Relaxed structures from a DFT study of the reaction Si-H + CH3OH → Si-OCH3 + H2 of one molecule with one Si-H bond in hydrogenated amorphous silicon carbonitride (SiCN:H) with 39% H (modelled as Si36N22C28H54)

They can include metastable forms, forms that only their symmetry keeps from distorting, and reference structures, such as a clean host or a free molecule. Many lattices were held, and may come from another functional. Learned potentials proposed many of the starting structures, and made any amorphous part.

A cell of the film with the gas or its products, at a minimum along the reaction's path (29 C, 58 H, 22 N, 1 O and 36 Si atoms), relaxed in r2SCAN+rVV10:
146
Lattice="11.5693 0.2679 -0.4327 0.2692 11.4984 0.0281 -0.4302 0.0328 11.6362" pbc="T T T"
C 7.834 11.203 -0.008
Si 8.776 1.123 0.192
H 8.223 3.534 0.161
C 5.341 7.007 0.242
N 4.92 3.13 0.286
H 0.359 3.6 0.454
H 0.444 5.506 0.473
H 11.379 8.596 0.596
H 3.516 9.884 0.601
C 0.146 2.555 0.665
Si 3.371 3.815 0.839
C 7.971 2.73 0.872
H 10.978 2.845 1.033
Si 3.634 6.922 0.97
H 6.088 6.857 1.029
C 0.694 8.978 1.009
H 4.75 10.958 0.952
C 5.014 0.393 1.124
Si 1.726 1.646 1.079
H 8.408 7.895 1.076
Si 0.311 10.808 1.08
C 10.129 0.429 1.437
Si 6.235 3.215 1.451
H 8.91 8.108 1.586
N 1.476 0.057 1.703
Si 6.94 11.153 1.696
H 10.669 1.324 1.775
H 8.544 2.983 1.782
H 6.396 4.643 1.838
C 3.31 5.331 1.856
C 2.864 2.538 2.163
H 4.018 9.047 2.198
H 11.518 6.99 2.296
C 3.422 8.145 2.383
Si 4.271 1.375 2.495
H 4.228 5.181 2.454
Si 1.609 8.562 2.595
N 6.232 9.907 2.731
N 7.749 0.49 2.848
N 5.679 2.34 2.869
H 6.804 9.098 2.975
Si 9.645 11.389 3.112
H 9.6 9.902 3.183
Si 2.066 5.595 3.321
C 0.86 7.007 3.265
Si 2.074 11.444 3.411
H 5.582 6.863 3.557
N 1.413 9.889 3.707
C 3.608 0.198 3.801
Si 2.044 2.769 3.799
N 1.093 4.218 3.801
Si 6.833 1.547 3.885
Si 4.249 7.431 3.931
N 0.997 1.373 4.029
H 7.294 3.725 4.147
Si 5.301 10.488 4.131
H 0.576 7.139 4.319
N 3.286 6.027 4.542
N 7.682 2.872 4.55
H 10.714 5.822 4.574
H 1.119 9.607 4.629
N 10.23 0.334 4.655
Si 11.334 1.688 4.793
N 10.454 3.188 4.81
H 5.402 4.527 4.87
C 5.874 0.482 5.054
Si -0.067 4.319 5.137
H 9.494 8.773 5.113
C 4.704 8.91 5.06
C 3.187 2.883 5.334
Si 4.128 1.172 5.359
Si 4.017 4.647 5.392
H 8.543 5.697 5.48
Si 8.912 3.228 5.688
H 3.832 9.208 5.66
H 5.474 8.568 5.769
H 6.482 0.297 5.948
H 8.318 9.838 5.915
C 9.324 9.408 5.989
H 1.51 10.25 6.119
Si 10.628 10.734 6.122
H 0.774 8.628 6.215
C 8.628 4.969 6.294
N 0.892 4.315 6.581
N 0.7 1.552 6.692
H 1.445 5.165 6.711
C 0.772 9.636 6.656
Si 1.865 2.886 6.766
N 3.793 0.404 6.857
H 7.689 4.993 6.861
H 9.355 8.768 6.877
H 4.472 10.968 6.914
H 9.433 5.298 6.961
N 8.477 2.191 7.071
N 4.021 5.061 7.07
H 7.523 2.55 7.222
H 4.092 6.04 7.33
H 6.728 8.774 7.839
C 10.6 11.608 7.811
H 5.458 3.037 7.861
H 6.87 11.484 8.1
Si 0.297 0.951 8.249
H 2.864 8.763 8.207
Si 8.773 1.015 8.31
Si 4.272 3.855 8.28
Si 1.643 9.621 8.306
Si 3.264 0.901 8.401
C 2.776 2.734 8.38
H 0.712 6.182 8.608
N 7.748 11.364 8.595
H 11.212 5.127 8.675
H 5.311 8.075 8.673
C 6.365 8.351 8.786
C 2.024 11.381 8.794
H 6.942 7.445 9.013
H 10.838 6.817 9.113
H 9.244 8.744 9.057
H 5.524 1.332 9.242
Si 10.88 10.465 9.332
N 0.15 2.282 9.422
C 0.073 5.818 9.418
H 4.606 4.525 9.553
N 0.593 8.999 9.57
C 4.644 0.846 9.672
O 6.465 9.291 9.851
C 9.372 9.486 9.862
H 5.185 11.293 9.872
Si 1.746 2.808 9.951
H 8.486 2.775 9.971
Si 7.74 10.333 10.016
C 8.961 1.786 10.065
Si 10.76 1.947 10.335
H 3.565 9.581 10.556
Si 1.877 11.378 10.624
H 9.633 8.918 10.761
N 1.965 4.185 11.015
Si 1.018 5.646 11.001
C 0.013 11.402 10.983
H 6.31 0.292 11.127
H 5.049 6.254 11.125
Si 1.342 8.632 11.132
C 2.275 1.492 11.156
C 2.729 9.841 11.218
Si 4.11 1.515 11.339
N 1.976 7.042 11.336
H 5.111 8.008 11.409

A cell of the film after the reaction, with the volatile product taken out (29 C, 56 H, 22 N, 1 O and 36 Si atoms), relaxed in r2SCAN+rVV10:
144
Lattice="11.5693 0.2679 -0.4327 0.2692 11.4984 0.0281 -0.4302 0.0328 11.6362" pbc="T T T"
C 7.836 11.201 -0.007
Si 8.777 1.122 0.193
H 8.224 3.534 0.164
C 5.341 7.011 0.236
N 4.92 3.129 0.287
H 0.361 3.599 0.456
H 0.444 5.505 0.477
H 11.38 8.595 0.6
H 3.516 9.882 0.601
C 0.148 2.554 0.667
Si 3.372 3.814 0.84
C 7.972 2.729 0.873
H 10.98 2.844 1.035
Si 3.636 6.921 0.97
H 6.097 6.87 1.016
C 0.694 8.977 1.011
H 4.75 10.956 0.953
C 5.014 0.391 1.125
Si 1.727 1.645 1.08
Si 0.312 10.807 1.081
C 10.129 0.428 1.437
Si 6.236 3.213 1.452
N 1.477 0.056 1.704
Si 6.941 11.153 1.697
H 10.67 1.324 1.776
H 8.545 2.98 1.784
H 6.396 4.642 1.839
C 3.312 5.33 1.857
C 2.865 2.538 2.164
H 4.02 9.046 2.199
H 11.518 6.992 2.302
C 3.423 8.145 2.384
Si 4.271 1.374 2.496
H 4.229 5.18 2.454
Si 1.611 8.561 2.596
N 6.234 9.906 2.733
N 7.749 0.49 2.848
N 5.679 2.338 2.869
H 6.81 9.101 2.983
Si 9.645 11.387 3.111
H 9.595 9.899 3.175
Si 2.068 5.594 3.321
C 0.862 7.007 3.267
Si 2.075 11.444 3.412
H 5.583 6.861 3.558
N 1.415 9.889 3.708
C 3.609 0.197 3.803
Si 2.045 2.768 3.8
N 1.094 4.218 3.802
Si 6.834 1.547 3.886
Si 4.25 7.43 3.931
N 0.997 1.372 4.03
H 7.291 3.724 4.149
Si 5.302 10.488 4.132
H 0.582 7.139 4.322
N 3.288 6.026 4.543
N 7.682 2.872 4.55
H 10.717 5.822 4.575
H 1.12 9.607 4.63
N 10.23 0.331 4.655
Si 11.334 1.686 4.793
N 10.455 3.188 4.811
H 5.403 4.526 4.873
C 5.874 0.481 5.055
Si -0.065 4.319 5.138
H 9.496 8.77 5.115
C 4.706 8.909 5.061
C 3.187 2.882 5.335
Si 4.128 1.171 5.36
Si 4.017 4.646 5.394
H 8.533 5.698 5.454
Si 8.912 3.232 5.686
H 3.834 9.206 5.662
H 5.476 8.566 5.769
H 6.483 0.296 5.949
H 8.319 9.835 5.918
C 9.325 9.406 5.99
H 1.51 10.251 6.121
Si 10.628 10.732 6.122
H 0.776 8.629 6.214
C 8.618 4.978 6.276
N 0.893 4.314 6.583
N 0.7 1.55 6.693
H 1.446 5.164 6.714
C 0.773 9.635 6.657
Si 1.865 2.884 6.767
H 7.676 5.003 6.838
N 3.793 0.403 6.859
H 9.417 5.322 6.944
H 9.357 8.765 6.879
H 4.471 10.966 6.915
N 8.482 2.202 7.075
N 4.02 5.061 7.072
H 7.528 2.561 7.227
H 4.091 6.039 7.331
H 6.727 8.782 7.83
C 10.6 11.608 7.812
H 5.458 3.037 7.862
H 6.871 11.49 8.096
Si 0.299 0.949 8.25
H 2.863 8.759 8.209
Si 8.775 1.02 8.31
Si 4.272 3.854 8.281
Si 1.642 9.619 8.307
Si 3.264 0.899 8.402
C 2.777 2.732 8.381
H 0.705 6.178 8.611
N 7.748 11.371 8.594
H 11.209 5.12 8.68
H 5.31 8.081 8.663
C 6.363 8.359 8.777
C 2.025 11.378 8.794
H 6.941 7.454 9.005
H 10.831 6.809 9.119
H 9.241 8.744 9.057
H 5.525 1.331 9.244
Si 10.879 10.465 9.334
N 0.152 2.279 9.424
C 0.068 5.812 9.422
H 4.604 4.524 9.554
N 0.592 8.997 9.572
C 4.645 0.845 9.673
O 6.46 9.3 9.841
C 9.369 9.487 9.861
H 5.186 11.291 9.872
Si 1.747 2.806 9.952
H 8.489 2.777 9.974
Si 7.738 10.336 10.012
C 8.963 1.788 10.066
Si 10.762 1.945 10.337
H 3.564 9.58 10.557
Si 1.878 11.376 10.625
H 9.627 8.92 10.762
N 1.965 4.183 11.016
Si 1.017 5.643 11.003
C 0.014 11.4 10.985
H 6.309 0.289 11.13
H 5.046 6.256 11.121
Si 1.341 8.63 11.134
C 2.276 1.49 11.157
C 2.728 9.839 11.219
Si 4.111 1.513 11.34
N 1.976 7.04 11.337
H 5.102 8.011 11.397

A cell of the film after the reaction, with the volatile product taken out (29 C, 56 H, 22 N, 1 O and 36 Si atoms), relaxed in r2SCAN+rVV10:
144
Lattice="11.5693 0.2679 -0.4327 0.2692 11.4984 0.0281 -0.4302 0.0328 11.6362" pbc="T T T"
C 7.846 11.181 0.032
Si 8.789 1.1 0.232
H 8.237 3.512 0.203
N 4.932 3.107 0.325
C 5.35 6.99 0.271
H 0.374 3.578 0.496
H 0.445 5.484 0.495
H 11.391 8.574 0.639
H 3.529 9.86 0.638
C 0.16 2.533 0.706
C 7.984 2.707 0.912
Si 3.384 3.792 0.878
Si 3.647 6.9 1.008
C 0.705 8.955 1.049
H 4.761 10.935 0.991
Si 1.739 1.622 1.119
H 10.993 2.822 1.075
H 6.111 6.869 1.051
Si 0.323 10.785 1.12
C 5.025 0.369 1.163
C 10.141 0.406 1.476
Si 6.247 3.192 1.49
Si 6.951 11.132 1.735
H 10.681 1.302 1.814
H 8.556 2.958 1.824
N 1.758 11.533 1.771
H 6.407 4.621 1.877
C 3.324 5.308 1.895
C 2.877 2.516 2.202
H 4.031 9.024 2.236
H 11.529 6.97 2.341
C 3.435 8.123 2.422
Si 4.283 1.352 2.534
H 4.241 5.158 2.493
Si 1.622 8.54 2.635
N 6.245 9.884 2.772
N 7.761 0.467 2.886
N 5.69 2.317 2.908
H 6.826 9.084 3.026
H 9.608 9.877 3.217
Si 9.656 11.365 3.15
C 0.874 6.986 3.305
Si 2.08 5.572 3.359
Si 2.086 11.422 3.451
H 5.595 6.84 3.596
N 1.427 9.867 3.747
C 3.62 0.175 3.841
Si 2.056 2.746 3.838
N 1.106 4.196 3.839
Si 6.845 1.524 3.923
Si 4.262 7.408 3.969
N 1.008 1.351 4.068
H 7.294 3.7 4.195
Si 5.313 10.466 4.17
H 0.595 7.118 4.361
N 7.695 2.848 4.586
H 10.729 5.802 4.614
N 3.299 6.004 4.581
N 10.241 0.312 4.693
H 1.134 9.584 4.669
Si 11.345 1.666 4.832
N 10.466 3.168 4.849
H 5.415 4.505 4.91
C 5.885 0.459 5.093
C 4.717 8.887 5.099
Si -0.053 4.298 5.176
H 9.502 8.751 5.159
Si 4.139 1.15 5.398
C 3.199 2.861 5.373
Si 4.029 4.624 5.432
H 8.533 5.671 5.467
Si 8.923 3.213 5.723
H 3.843 9.183 5.7
H 5.486 8.544 5.808
H 8.324 9.824 5.945
H 6.494 0.278 5.988
C 9.328 9.392 6.029
H 1.517 10.226 6.159
Si 10.637 10.714 6.162
C 8.618 4.962 6.298
H 0.781 8.605 6.255
N 0.906 4.292 6.62
N 0.711 1.53 6.732
C 0.779 9.612 6.697
Si 1.877 2.863 6.805
H 1.455 5.143 6.755
N 3.8 0.381 6.895
H 7.671 4.988 6.852
H 9.35 8.757 6.922
H 4.468 10.94 6.949
H 9.408 5.321 6.967
N 8.497 2.191 7.119
N 4.034 5.039 7.109
H 7.549 2.56 7.284
H 4.097 6.018 7.369
C 10.61 11.589 7.849
H 5.472 3.018 7.907
H 6.751 8.751 7.865
H 6.908 11.411 8.087
H 2.872 8.738 8.246
Si 0.309 0.928 8.288
Si 8.786 1.003 8.35
Si 4.283 3.834 8.321
Si 1.651 9.598 8.346
Si 3.276 0.877 8.44
C 2.789 2.71 8.419
H 0.746 6.187 8.646
N 7.756 11.365 8.641
H 11.262 5.105 8.675
H 5.339 8.042 8.698
C 6.389 8.331 8.814
C 2.035 11.357 8.832
H 6.975 7.433 9.048
H 10.852 6.78 9.134
H 9.253 8.725 9.096
H 5.54 1.294 9.277
C 0.102 5.797 9.439
Si 10.889 10.445 9.373
N 0.165 2.257 9.464
H 4.61 4.508 9.594
N 0.602 8.977 9.611
C 4.655 0.821 9.711
O 6.473 9.279 9.872
C 9.379 9.466 9.902
H 5.188 11.266 9.914
Si 1.759 2.784 9.991
H 8.497 2.752 10.013
C 8.975 1.764 10.107
Si 7.748 10.318 10.052
Si 10.774 1.924 10.377
H 3.574 9.557 10.593
Si 1.889 11.355 10.662
H 9.637 8.897 10.801
Si 1.03 5.623 11.032
C 0.025 11.38 11.024
N 1.977 4.162 11.054
H 6.321 0.27 11.168
C 2.288 1.468 11.196
H 5.061 6.224 11.169
Si 1.352 8.609 11.173
C 2.74 9.818 11.256
Si 4.124 1.492 11.377
N 1.986 7.019 11.377
H 5.101 7.983 11.415

A cell of the film after the gas was taken out (28 C, 54 H, 22 N and 36 Si atoms), relaxed in r2SCAN+rVV10:
140
Lattice="11.5693 0.2679 -0.4327 0.2692 11.4984 0.0281 -0.4302 0.0328 11.6362" pbc="T T T"
C 7.866 11.241 0.081
Si 8.809 1.157 0.282
H 8.264 3.571 0.251
C 5.363 7.054 0.293
N 4.952 3.157 0.364
H 0.391 3.63 0.536
H 0.479 5.53 0.569
C 0.178 2.585 0.748
H 11.411 8.628 0.691
H 3.559 9.907 0.672
Si 3.406 3.846 0.918
C 8.007 2.766 0.958
Si 3.666 6.956 1.049
H 4.775 10.989 1.048
H 11.012 2.876 1.118
H 6.138 7.025 1.066
C 0.725 9.009 1.097
C 5.043 0.424 1.208
Si 1.759 1.677 1.161
Si 0.343 10.839 1.165
C 10.161 0.461 1.523
Si 6.267 3.25 1.528
N 1.509 0.089 1.786
Si 6.97 11.192 1.784
H 10.703 1.355 1.862
H 8.574 3.017 1.874
H 6.422 4.681 1.907
C 3.351 5.363 1.935
C 2.896 2.572 2.243
H 4.055 9.081 2.28
H 11.555 7.026 2.389
H 4.268 5.212 2.533
C 3.459 8.179 2.465
Si 4.303 1.411 2.576
Si 1.647 8.596 2.68
N 6.268 9.942 2.82
N 7.781 0.526 2.933
N 5.711 2.377 2.948
H 6.86 9.154 3.086
Si 9.676 11.423 3.197
H 9.624 9.934 3.267
Si 2.106 5.628 3.402
C 0.901 7.042 3.351
Si 2.107 11.479 3.494
H 5.622 6.899 3.641
N 1.451 9.923 3.792
C 3.641 0.234 3.882
Si 2.076 2.803 3.881
N 1.129 4.255 3.883
Si 6.865 1.587 3.967
Si 4.288 7.464 4.014
N 1.029 1.408 4.111
H 7.307 3.762 4.245
Si 5.332 10.525 4.218
H 0.626 7.172 4.408
N 7.717 2.909 4.627
N 3.327 6.059 4.624
N 10.261 0.371 4.736
H 10.757 5.864 4.66
H 1.15 9.642 4.713
Si 11.365 1.726 4.874
N 10.489 3.229 4.889
H 5.437 4.554 4.951
C 5.902 0.524 5.138
C 4.735 8.945 5.145
Si -0.029 4.358 5.221
H 9.56 8.768 5.24
Si 4.154 1.208 5.441
C 3.217 2.917 5.416
Si 4.053 4.677 5.477
H 8.552 5.73 5.492
H 3.853 9.242 5.733
Si 8.946 3.277 5.763
H 5.497 8.608 5.866
H 8.346 9.887 5.883
H 6.505 0.363 6.04
C 9.339 9.456 6.062
H 1.531 10.28 6.205
Si 10.655 10.772 6.204
C 8.636 5.028 6.329
H 0.792 8.659 6.293
N 0.93 4.35 6.666
C 0.792 9.665 6.739
N 0.729 1.587 6.774
Si 1.897 2.917 6.85
H 1.485 5.198 6.799
N 3.802 0.43 6.929
H 7.687 5.054 6.878
H 9.421 5.395 6.999
H 9.296 8.868 6.985
H 4.484 10.996 6.985
N 8.525 2.252 7.157
N 4.062 5.083 7.156
H 7.566 2.598 7.307
H 4.156 6.058 7.421
H 5.489 3.042 7.938
H 7.173 11.157 7.936
C 10.627 11.644 7.892
Si 0.327 0.981 8.329
H 2.884 8.787 8.288
Si 8.807 1.069 8.395
Si 4.312 3.869 8.361
Si 1.665 9.647 8.388
Si 3.29 0.922 8.48
C 2.809 2.757 8.463
H 0.715 6.213 8.7
N 7.751 11.477 8.709
H 11.23 5.148 8.771
C 2.048 11.406 8.874
H 10.845 6.832 9.218
H 9.27 8.761 9.158
H 5.571 1.26 9.304
Si 10.903 10.497 9.417
N 0.182 2.308 9.508
C 0.086 5.841 9.514
H 4.648 4.536 9.634
N 0.616 9.028 9.655
C 4.665 0.847 9.754
H 6.653 9.423 9.832
Si 1.779 2.836 10.033
C 9.4 9.511 9.955
H 5.164 11.287 9.979
H 8.513 2.802 10.062
Si 7.77 10.379 10.091
C 8.991 1.815 10.153
Si 10.792 1.975 10.42
H 3.573 9.602 10.617
Si 1.904 11.407 10.704
H 9.661 8.946 10.856
N 1.996 4.214 11.096
Si 1.044 5.672 11.089
C 0.041 11.431 11.068
H 6.34 0.327 11.216
C 2.307 1.52 11.237
H 5.098 6.245 11.246
Si 1.365 8.661 11.217
C 2.754 9.868 11.295
Si 4.143 1.54 11.416
N 2.001 7.071 11.422
H 5.058 8.013 11.36

A cell of the film with the gas or its products, at a minimum along the reaction's path (29 C, 58 H, 22 N, 1 O and 36 Si atoms), relaxed in r2SCAN+rVV10:
146
Lattice="11.5693 0.2679 -0.4327 0.2692 11.4984 0.0281 -0.4302 0.0328 11.6362" pbc="T T T"
C 7.747 11.181 0.084
Si 8.689 1.097 0.287
H 8.145 3.514 0.257
C 5.238 7.014 0.306
N 4.834 3.098 0.368
H 0.273 3.567 0.541
H 0.348 5.469 0.566
H 11.288 8.567 0.687
H 3.436 9.847 0.676
C 0.059 2.523 0.752
Si 3.284 3.783 0.922
C 7.888 2.709 0.965
H 8.118 6.317 1.003
H 4.659 10.928 1.045
H 10.894 2.813 1.123
Si 3.538 6.895 1.055
H 5.995 7.122 1.091
C 0.603 8.948 1.099
C 4.927 0.363 1.209
Si 1.639 1.612 1.163
Si 0.221 10.778 1.168
C 10.042 0.402 1.526
Si 6.146 3.183 1.535
H 9.44 7.362 1.572
Si 6.851 11.12 1.787
N 1.659 11.523 1.817
H 10.584 1.295 1.866
H 8.455 2.957 1.881
H 6.298 4.621 1.918
C 3.228 5.3 1.94
C 8.731 6.586 1.872
C 2.777 2.507 2.246
H 9.291 5.701 2.206
H 3.934 9.015 2.288
H 11.436 6.962 2.398
H 4.144 5.15 2.54
C 3.332 8.117 2.471
Si 4.183 1.343 2.58
Si 1.52 8.534 2.685
N 6.158 9.87 2.82
N 7.662 0.465 2.931
O 7.946 7.141 2.928
N 5.589 2.314 2.953
H 6.744 9.056 3.036
H 7.206 6.54 3.113
Si 9.556 11.355 3.197
H 9.507 9.868 3.262
Si 1.98 5.562 3.406
C 0.781 6.979 3.358
Si 1.989 11.413 3.497
H 5.463 6.806 3.649
N 1.326 9.86 3.796
C 3.525 0.162 3.883
Si 1.956 2.737 3.882
N 1.006 4.187 3.881
Si 6.747 1.519 3.966
Si 4.144 7.401 4.026
N 0.91 1.341 4.114
Si 5.224 10.45 4.212
H 7.125 3.693 4.309
H 0.503 7.109 4.413
N 7.595 2.845 4.627
N 3.193 5.993 4.634
N 10.14 0.307 4.738
H 10.632 5.799 4.653
H 1.018 9.582 4.715
Si 11.417 4.562 4.786
Si 11.244 1.659 4.876
N 10.368 3.163 4.887
H 5.308 4.501 4.938
C 5.784 0.455 5.137
C 4.625 8.874 5.148
H 9.37 8.742 5.207
Si 4.036 1.137 5.441
C 3.098 2.85 5.417
Si 3.927 4.611 5.478
H 8.44 5.672 5.465
Si 8.826 3.218 5.76
H 3.759 9.175 5.756
H 5.401 8.528 5.851
H 8.207 9.847 5.948
H 6.389 0.296 6.038
C 9.203 9.401 6.066
H 1.405 10.212 6.205
Si 10.527 10.706 6.206
C 8.515 4.974 6.308
H 0.666 8.592 6.299
N 0.808 4.287 6.663
C 0.666 9.599 6.742
N 0.608 1.524 6.777
H 1.36 5.137 6.797
N 3.692 0.366 6.934
Si 1.776 2.854 6.851
H 7.564 5.007 6.855
H 9.298 5.346 6.979
H 9.192 8.779 6.968
H 4.4 10.944 7
N 8.41 2.199 7.162
N 3.947 5.017 7.156
H 7.45 2.543 7.31
H 4.051 5.992 7.419
H 7.073 11.081 7.934
C 10.505 11.583 7.894
H 5.375 2.984 7.967
Si 0.205 0.918 8.331
H 2.761 8.724 8.289
Si 8.687 1.012 8.398
Si 4.19 3.81 8.369
Si 1.542 9.584 8.389
Si 3.17 0.859 8.482
C 2.688 2.696 8.465
H 0.605 6.145 8.7
N 7.63 11.421 8.713
H 11.112 5.085 8.767
C 1.927 11.344 8.875
H 10.731 6.772 9.209
H 9.147 8.701 9.156
H 5.452 1.191 9.305
Si 10.782 10.435 9.419
N 0.062 2.245 9.511
C -0.03 5.777 9.511
H 4.51 4.491 9.639
N 0.495 8.966 9.658
C 4.544 0.784 9.757
H 6.533 9.363 9.836
Si 1.658 2.773 10.035
C 9.279 9.448 9.955
H 5.04 11.223 9.986
H 8.394 2.745 10.066
Si 7.651 10.319 10.094
C 8.87 1.756 10.158
Si 10.671 1.913 10.423
H 3.452 9.542 10.622
Si 1.784 11.345 10.705
H 9.539 8.88 10.854
N 1.874 4.152 11.101
Si 0.921 5.609 11.09
C -0.079 11.369 11.07
H 6.221 0.268 11.219
C 2.188 1.457 11.24
Si 1.243 8.599 11.219
H 5.038 6.155 11.347
H 4.886 7.92 11.288
C 2.632 9.806 11.299
Si 4.025 1.479 11.418
N 1.875 7.008 11.428

A cell of the film with the gas or its products, at a minimum along the reaction's path (29 C, 58 H, 22 N, 1 O and 36 Si atoms), relaxed in r2SCAN+rVV10:
146
Lattice="11.5693 0.2679 -0.4327 0.2692 11.4984 0.0281 -0.4302 0.0328 11.6362" pbc="T T T"
C 7.814 11.159 -0.045
Si 8.749 1.085 0.144
H 8.201 3.498 0.096
C 5.288 6.999 0.111
N 4.891 3.095 0.218
H 0.326 3.556 0.389
H 0.397 5.461 0.4
H 3.498 9.854 0.536
C 0.115 2.511 0.603
H 11.346 8.561 0.55
C 7.945 2.697 0.809
Si 3.344 3.779 0.774
H 6.076 6.839 0.852
Si 3.608 6.888 0.905
H 4.738 10.928 0.906
Si 1.699 1.607 1.018
H 10.951 2.802 0.975
C 0.661 8.942 0.959
Si 0.281 10.772 1.029
C 5.001 0.368 1.062
C 10.099 0.393 1.389
Si 6.207 3.19 1.381
H 10.64 1.287 1.73
H 8.515 2.953 1.721
Si 6.926 11.13 1.661
N 1.721 11.517 1.673
H 6.368 4.621 1.752
C 3.292 5.296 1.791
C 2.837 2.504 2.099
H 3.948 9.043 2.146
H 11.497 6.95 2.244
C 3.395 8.112 2.327
Si 4.248 1.345 2.436
H 4.212 5.152 2.384
Si 1.577 8.526 2.541
H 6.133 8.933 2.462
N 7.719 0.486 2.802
N 5.648 2.327 2.809
N 6.301 9.894 2.754
H 9.54 9.866 3.127
Si 9.608 11.351 3.063
C 0.839 6.969 3.211
Si 2.051 5.559 3.257
O 5.692 6.891 3.341
Si 2.056 11.409 3.353
C 3.588 0.169 3.744
Si 2.017 2.732 3.738
N 1.073 4.185 3.738
H 7.491 5.97 3.65
N 1.397 9.853 3.653
Si 6.803 1.547 3.832
Si 4.214 7.419 3.877
N 0.971 1.336 3.967
H 7.254 3.731 4.122
C 6.869 6.739 4.121
Si 5.299 10.46 4.092
H 7.432 7.681 4.152
H 0.559 7.095 4.267
N 7.645 2.874 4.513
H 10.683 5.778 4.496
N 3.281 6.001 4.476
N 10.209 0.288 4.597
Si 11.474 4.545 4.636
H 1.104 9.574 4.576
Si 11.308 1.643 4.73
N 10.426 3.143 4.739
H 5.366 4.452 4.829
C 5.847 0.468 4.997
C 4.651 8.891 5.012
H 6.643 6.419 5.145
H 9.545 8.677 5.096
Si 4.091 1.143 5.299
C 3.15 2.85 5.277
Si 3.985 4.609 5.339
Si 8.899 3.177 5.644
H 3.762 9.201 5.581
H 8.78 5.703 5.672
H 8.307 9.781 5.711
H 5.395 8.553 5.752
H 6.454 0.302 5.895
C 9.3 9.363 5.915
H 1.485 10.208 6.07
Si 10.605 10.689 6.064
H 0.752 8.584 6.153
C 8.705 4.876 6.382
N 0.853 4.273 6.52
N 0.665 1.509 6.634
C 0.747 9.589 6.6
Si 1.829 2.845 6.707
H 1.4 5.125 6.662
N 3.745 0.365 6.788
H 9.245 8.777 6.838
H 4.44 10.936 6.848
H 7.727 4.929 6.876
N 8.437 2.085 6.973
N 3.985 5.024 7.016
H 7.451 2.371 7.057
H 9.473 5.03 7.149
H 4.086 5.998 7.282
H 6.868 7.125 7.582
H 5.42 2.983 7.786
H 7.144 11.01 7.802
C 10.573 11.556 7.756
H 6.592 7.57 8.113
Si 0.266 0.902 8.189
Si 4.243 3.806 8.217
H 2.837 8.718 8.157
Si 3.232 0.856 8.338
Si 8.741 0.962 8.255
C 2.742 2.691 8.32
Si 1.614 9.574 8.252
H 11.246 5.078 8.574
H 0.707 6.181 8.556
N 7.691 11.368 8.582
C 1.992 11.336 8.735
H 10.797 6.743 9.031
H 9.212 8.683 9.012
H 5.516 1.197 9.158
C 0.063 5.778 9.343
Si 10.849 10.415 9.281
N 0.117 2.234 9.363
H 4.584 4.468 9.491
N 0.565 8.954 9.518
C 4.609 0.786 9.609
H 6.599 9.33 9.739
C 9.35 9.419 9.82
H 5.109 11.226 9.835
H 8.439 2.714 9.908
Si 1.714 2.766 9.891
C 8.925 1.731 10.006
Si 7.721 10.285 9.976
Si 10.727 1.899 10.276
H 3.515 9.535 10.484
Si 1.845 11.339 10.564
H 9.62 8.839 10.709
Si 0.984 5.605 10.939
C -0.019 11.357 10.929
N 1.932 4.145 10.953
H 4.956 6.27 10.965
H 6.283 0.233 11.084
C 2.247 1.451 11.095
Si 1.306 8.593 11.082
C 2.695 9.802 11.16
Si 4.087 1.479 11.271
N 1.934 7.004 11.289
H 5.011 8.012 11.28
